Relaxed structures from a DFT study of these cases:
- interstitial F in Rh (Fm-3m)
- F on Rh's site in Rh (Fm-3m)

They can include metastable forms and reference structures, such as a clean host or a free molecule. Learned potentials proposed many of the starting structures, and made any amorphous part.

A periodic cell (1 F and 216 Rh atoms), relaxed in r2SCAN:
217
Lattice="0 11.4064 11.4064 11.4064 0 11.4064 11.4064 11.4064 0" pbc="T T T"
Rh 5.712 5.712 -0.002
Rh 7.595 7.595 -0.002
F 0.951 0.951 0.951
Rh 5.712 3.808 1.904
Rh 3.808 5.712 1.904
Rh 7.605 5.703 1.902
Rh 5.703 7.605 1.902
Rh 9.5 7.596 1.904
Rh 7.596 9.5 1.904
Rh 5.712 1.904 3.808
Rh 3.799 3.799 3.799
Rh 7.603 3.802 3.802
Rh 1.904 5.712 3.808
Rh 5.704 5.704 3.805
Rh 9.505 5.705 3.802
Rh 3.802 7.603 3.802
Rh 7.604 7.604 3.805
Rh 11.404 7.596 3.808
Rh 5.705 9.505 3.802
Rh 9.508 9.508 3.799
Rh 7.596 11.404 3.808
Rh 11.407 11.407 3.805
Rh 13.306 13.306 3.805
Rh 5.712 -0.002 5.712
Rh 3.808 1.904 5.712
Rh 7.605 1.902 5.703
Rh 1.904 3.808 5.712
Rh 5.704 3.805 5.704
Rh 9.505 3.802 5.705
Rh -0.002 5.712 5.712
Rh 3.805 5.704 5.704
Rh 7.605 5.703 5.703
Rh 11.405 5.703 5.703
Rh 1.902 7.605 5.703
Rh 5.703 7.605 5.703
Rh 9.502 7.604 5.704
Rh 13.309 7.595 5.712
Rh 3.802 9.505 5.705
Rh 7.604 9.502 5.704
Rh 11.404 9.5 5.712
Rh 15.217 9.497 5.719
Rh 5.703 11.405 5.703
Rh 9.5 11.404 5.712
Rh 13.306 11.408 5.71
Rh 7.595 13.309 5.712
Rh 11.408 13.306 5.71
Rh 9.497 15.217 5.719
Rh 7.595 -0.002 7.595
Rh 5.703 1.902 7.605
Rh 9.5 1.904 7.596
Rh 3.802 3.802 7.603
Rh 7.604 3.805 7.604
Rh 11.404 3.808 7.596
Rh 1.902 5.703 7.605
Rh 5.703 5.703 7.605
Rh 9.502 5.704 7.604
Rh 13.309 5.712 7.595
Rh -0.002 7.595 7.595
Rh 3.805 7.604 7.604
Rh 7.605 7.605 7.605
Rh 11.405 7.605 7.605
Rh 15.209 7.605 7.605
Rh 1.904 9.5 7.596
Rh 5.704 9.502 7.604
Rh 9.505 9.505 7.603
Rh 13.307 9.506 7.608
Rh 17.109 9.505 7.605
Rh 3.808 11.404 7.596
Rh 7.605 11.405 7.605
Rh 11.405 11.405 7.609
Rh 15.208 11.407 7.608
Rh 5.712 13.309 7.595
Rh 9.506 13.307 7.608
Rh 13.309 13.309 7.609
Rh 7.605 15.209 7.605
Rh 11.407 15.208 7.608
Rh 9.505 17.109 7.605
Rh 7.596 1.904 9.5
Rh 5.705 3.802 9.505
Rh 9.508 3.799 9.508
Rh 3.802 5.705 9.505
Rh 7.604 5.704 9.502
Rh 11.404 5.712 9.5
Rh 15.217 5.719 9.497
Rh 1.904 7.596 9.5
Rh 5.704 7.604 9.502
Rh 9.505 7.603 9.505
Rh 13.307 7.608 9.506
Rh 17.109 7.605 9.505
Rh 3.799 9.508 9.508
Rh 7.603 9.505 9.505
Rh 11.406 9.506 9.506
Rh 15.208 9.506 9.506
Rh 18.995 9.497 9.497
Rh 5.712 11.404 9.5
Rh 9.506 11.406 9.506
Rh 13.307 11.407 9.506
Rh 17.106 11.407 9.506
Rh 7.608 13.307 9.506
Rh 11.407 13.307 9.506
Rh 15.208 13.308 9.506
Rh 5.719 15.217 9.497
Rh 9.506 15.208 9.506
Rh 13.308 15.208 9.506
Rh 7.605 17.109 9.505
Rh 11.407 17.106 9.506
Rh 9.497 18.995 9.497
Rh 7.596 3.808 11.404
Rh 11.407 3.805 11.407
Rh 5.703 5.703 11.405
Rh 9.5 5.712 11.404
Rh 13.306 5.71 11.408
Rh 3.808 7.596 11.404
Rh 7.605 7.605 11.405
Rh 11.405 7.609 11.405
Rh 15.208 7.608 11.407
Rh 5.712 9.5 11.404
Rh 9.506 9.506 11.406
Rh 13.307 9.506 11.407
Rh 17.106 9.506 11.407
Rh 3.805 11.407 11.407
Rh 7.609 11.405 11.405
Rh 11.407 11.407 11.407
Rh 15.207 11.407 11.407
Rh 19.003 11.408 11.408
Rh 5.71 13.306 11.408
Rh 9.506 13.307 11.407
Rh 13.307 13.307 11.407
Rh 17.105 13.309 11.405
Rh 20.909 13.306 11.407
Rh 7.608 15.208 11.407
Rh 11.407 15.207 11.407
Rh 15.208 15.208 11.406
Rh 9.506 17.106 11.407
Rh 13.309 17.105 11.405
Rh 11.408 19.003 11.408
Rh 13.306 20.909 11.407
Rh 13.306 3.805 13.306
Rh 7.595 5.712 13.309
Rh 11.408 5.71 13.306
Rh 5.712 7.595 13.309
Rh 9.506 7.608 13.307
Rh 13.309 7.609 13.309
Rh 7.608 9.506 13.307
Rh 11.407 9.506 13.307
Rh 15.208 9.506 13.308
Rh 5.71 11.408 13.306
Rh 9.506 11.407 13.307
Rh 13.307 11.407 13.307
Rh 17.105 11.405 13.309
Rh 20.909 11.407 13.306
Rh 3.805 13.306 13.306
Rh 7.609 13.309 13.309
Rh 11.407 13.307 13.307
Rh 15.207 13.307 13.307
Rh 19.003 13.306 13.306
Rh 9.506 15.208 13.308
Rh 13.307 15.207 13.307
Rh 17.106 15.208 13.307
Rh 20.851 15.269 13.317
Rh 11.405 17.105 13.309
Rh 15.208 17.106 13.307
Rh 13.306 19.003 13.306
Rh 11.407 20.909 13.306
Rh 15.269 20.851 13.317
Rh 22.614 13.506 13.506
Rh 13.506 22.614 13.506
Rh 9.497 5.719 15.217
Rh 7.605 7.605 15.209
Rh 11.407 7.608 15.208
Rh 5.719 9.497 15.217
Rh 9.506 9.506 15.208
Rh 13.308 9.506 15.208
Rh 7.608 11.407 15.208
Rh 11.407 11.407 15.207
Rh 15.208 11.406 15.208
Rh 9.506 13.308 15.208
Rh 13.307 13.307 15.207
Rh 17.106 13.307 15.208
Rh 11.406 15.208 15.208
Rh 15.208 15.208 15.208
Rh 18.995 15.217 15.217
Rh 13.307 17.106 15.208
Rh 17.109 17.109 15.209
Rh 15.217 18.995 15.217
Rh 20.851 13.317 15.269
Rh 22.803 15.269 15.269
Rh 13.317 20.851 15.269
Rh 15.269 22.803 15.269
Rh 9.505 7.605 17.109
Rh 7.605 9.505 17.109
Rh 11.407 9.506 17.106
Rh 9.506 11.407 17.106
Rh 13.309 11.405 17.105
Rh 11.405 13.309 17.105
Rh 15.208 13.307 17.106
Rh 13.307 15.208 17.106
Rh 17.109 15.209 17.109
Rh 15.209 17.109 17.109
Rh 19.007 17.113 17.113
Rh 17.113 19.007 17.113
Rh 9.497 9.497 18.995
Rh 11.408 11.408 19.003
Rh 13.306 13.306 19.003
Rh 15.217 15.217 18.995
Rh 17.113 17.113 19.007
Rh 19.007 19.007 19.007
Rh 13.306 11.407 20.909
Rh 11.407 13.306 20.909
Rh 15.269 13.317 20.851
Rh 13.317 15.269 20.851
Rh 22.803 20.851 20.851
Rh 20.851 22.803 20.851
Rh 13.506 13.506 22.614
Rh 22.614 22.614 22.614
Rh 15.269 15.269 22.803
Rh 20.851 20.851 22.803

A periodic cell (1 F and 215 Rh atoms), relaxed in r2SCAN:
216
Lattice="0 11.4064 11.4064 11.4064 0 11.4064 11.4064 11.4064 0" pbc="T T T"
Rh 3.788 3.788 -0.001
Rh 5.708 5.708 0
Rh 7.612 7.612 0.002
Rh 9.524 9.524 0.001
F 0.332 0.332 0.332
Rh 3.808 1.906 1.906
Rh 1.906 3.808 1.906
Rh 7.604 5.702 1.901
Rh 5.702 7.604 1.901
Rh 9.505 7.606 1.902
Rh 7.606 9.505 1.902
Rh 3.788 -0.001 3.788
Rh 1.906 1.906 3.808
Rh -0.001 3.788 3.788
Rh 3.804 3.804 3.804
Rh 7.601 3.8 3.8
Rh 5.703 5.703 3.801
Rh 9.504 5.7 3.803
Rh 3.8 7.601 3.8
Rh 7.603 7.603 3.8
Rh 11.407 7.604 3.803
Rh 5.7 9.504 3.803
Rh 9.502 9.502 3.805
Rh 7.604 11.407 3.803
Rh 11.401 11.401 3.787
Rh 5.708 0 5.708
Rh 7.604 1.901 5.702
Rh 5.703 3.801 5.703
Rh 9.504 3.803 5.7
Rh 0 5.708 5.708
Rh 3.801 5.703 5.703
Rh 7.602 5.702 5.702
Rh 11.407 5.703 5.703
Rh 1.901 7.604 5.702
Rh 5.702 7.602 5.702
Rh 9.502 7.601 5.705
Rh 13.309 7.604 5.705
Rh 3.803 9.504 5.7
Rh 7.601 9.502 5.705
Rh 11.405 9.504 5.704
Rh 15.212 9.506 5.707
Rh 5.703 11.407 5.703
Rh 9.504 11.405 5.704
Rh 13.305 11.405 5.704
Rh 7.604 13.309 5.705
Rh 11.405 13.305 5.704
Rh 15.209 13.304 5.704
Rh 9.506 15.212 5.707
Rh 13.304 15.209 5.704
Rh 7.612 0.002 7.612
Rh 5.702 1.901 7.604
Rh 9.505 1.902 7.606
Rh 3.8 3.8 7.601
Rh 7.603 3.8 7.603
Rh 11.407 3.803 7.604
Rh 1.901 5.702 7.604
Rh 5.702 5.702 7.602
Rh 9.502 5.705 7.601
Rh 13.309 5.705 7.604
Rh 0.002 7.612 7.612
Rh 3.8 7.603 7.603
Rh 7.603 7.603 7.603
Rh 11.406 7.605 7.605
Rh 15.208 7.604 7.604
Rh 1.902 9.505 7.606
Rh 5.705 9.502 7.601
Rh 9.505 9.505 7.604
Rh 13.307 9.506 7.605
Rh 17.11 9.506 7.604
Rh 3.803 11.407 7.604
Rh 7.605 11.406 7.605
Rh 11.406 11.406 7.604
Rh 15.208 11.407 7.606
Rh 5.705 13.309 7.604
Rh 9.506 13.307 7.605
Rh 13.306 13.306 7.604
Rh 7.604 15.208 7.604
Rh 11.407 15.208 7.606
Rh 9.506 17.11 7.604
Rh 9.524 0.001 9.524
Rh 7.606 1.902 9.505
Rh 5.7 3.803 9.504
Rh 9.502 3.805 9.502
Rh 3.803 5.7 9.504
Rh 7.601 5.705 9.502
Rh 11.405 5.704 9.504
Rh 15.212 5.707 9.506
Rh 1.902 7.606 9.505
Rh 5.705 7.601 9.502
Rh 9.505 7.604 9.505
Rh 13.307 7.605 9.506
Rh 17.11 7.604 9.506
Rh 0.001 9.524 9.524
Rh 3.805 9.502 9.502
Rh 7.604 9.505 9.505
Rh 11.406 9.505 9.505
Rh 15.21 9.506 9.506
Rh 19.016 9.507 9.507
Rh 5.704 11.405 9.504
Rh 9.505 11.406 9.505
Rh 13.307 11.406 9.505
Rh 17.112 11.407 9.505
Rh 7.605 13.307 9.506
Rh 11.406 13.307 9.505
Rh 15.209 13.307 9.506
Rh 5.707 15.212 9.506
Rh 9.506 15.21 9.506
Rh 13.307 15.209 9.506
Rh 7.604 17.11 9.506
Rh 11.407 17.112 9.505
Rh 9.507 19.016 9.507
Rh 7.604 3.803 11.407
Rh 11.401 3.787 11.401
Rh 5.703 5.703 11.407
Rh 9.504 5.704 11.405
Rh 13.305 5.704 11.405
Rh 3.803 7.604 11.407
Rh 7.605 7.605 11.406
Rh 11.406 7.604 11.406
Rh 15.208 7.606 11.407
Rh 5.704 9.504 11.405
Rh 9.505 9.505 11.406
Rh 13.307 9.505 11.406
Rh 17.112 9.505 11.407
Rh 3.787 11.401 11.401
Rh 7.604 11.406 11.406
Rh 11.407 11.407 11.407
Rh 15.21 11.406 11.406
Rh 19.031 11.405 11.405
Rh 5.704 13.305 11.405
Rh 9.505 13.307 11.406
Rh 13.307 13.307 11.406
Rh 17.111 13.307 11.406
Rh 20.896 13.313 11.399
Rh 7.606 15.208 11.407
Rh 11.406 15.21 11.406
Rh 15.207 15.207 11.407
Rh 9.505 17.112 11.407
Rh 13.307 17.111 11.406
Rh 11.405 19.031 11.405
Rh 13.313 20.896 11.399
Rh 7.604 5.705 13.309
Rh 11.405 5.704 13.305
Rh 15.209 5.704 13.304
Rh 5.705 7.604 13.309
Rh 9.506 7.605 13.307
Rh 13.306 7.604 13.306
Rh 7.605 9.506 13.307
Rh 11.406 9.505 13.307
Rh 15.209 9.506 13.307
Rh 5.704 11.405 13.305
Rh 9.505 11.406 13.307
Rh 13.307 11.406 13.307
Rh 17.111 11.406 13.307
Rh 20.896 11.399 13.313
Rh 7.604 13.306 13.306
Rh 11.406 13.307 13.307
Rh 15.209 13.307 13.307
Rh 19.009 13.31 13.31
Rh 22.785 13.343 13.343
Rh 5.704 15.209 13.304
Rh 9.506 15.209 13.307
Rh 13.307 15.209 13.307
Rh 17.107 15.209 13.308
Rh 20.901 15.217 13.309
Rh 11.406 17.111 13.307
Rh 15.209 17.107 13.308
Rh 13.31 19.009 13.31
Rh 11.399 20.896 13.313
Rh 15.217 20.901 13.309
Rh 13.343 22.785 13.343
Rh 9.506 5.707 15.212
Rh 13.304 5.704 15.209
Rh 7.604 7.604 15.208
Rh 11.407 7.606 15.208
Rh 5.707 9.506 15.212
Rh 9.506 9.506 15.21
Rh 13.307 9.506 15.209
Rh 7.606 11.407 15.208
Rh 11.406 11.406 15.21
Rh 15.207 11.407 15.207
Rh 5.704 13.304 15.209
Rh 9.506 13.307 15.209
Rh 13.307 13.307 15.209
Rh 17.107 13.308 15.209
Rh 20.901 13.309 15.217
Rh 11.407 15.207 15.207
Rh 15.209 15.209 15.209
Rh 19.008 15.211 15.211
Rh 13.308 17.107 15.209
Rh 17.11 17.11 15.21
Rh 15.211 19.008 15.211
Rh 13.309 20.901 15.217
Rh 9.506 7.604 17.11
Rh 7.604 9.506 17.11
Rh 11.407 9.505 17.112
Rh 9.505 11.407 17.112
Rh 13.307 11.406 17.111
Rh 11.406 13.307 17.111
Rh 15.209 13.308 17.107
Rh 13.308 15.209 17.107
Rh 17.11 15.21 17.11
Rh 15.21 17.11 17.11
Rh 19.011 17.112 17.112
Rh 17.112 19.011 17.112
Rh 9.507 9.507 19.016
Rh 11.405 11.405 19.031
Rh 13.31 13.31 19.009
Rh 15.211 15.211 19.008
Rh 17.112 17.112 19.011
Rh 19.015 19.015 19.015
Rh 13.313 11.399 20.896
Rh 11.399 13.313 20.896
Rh 15.217 13.309 20.901
Rh 13.309 15.217 20.901
Rh 13.343 13.343 22.785
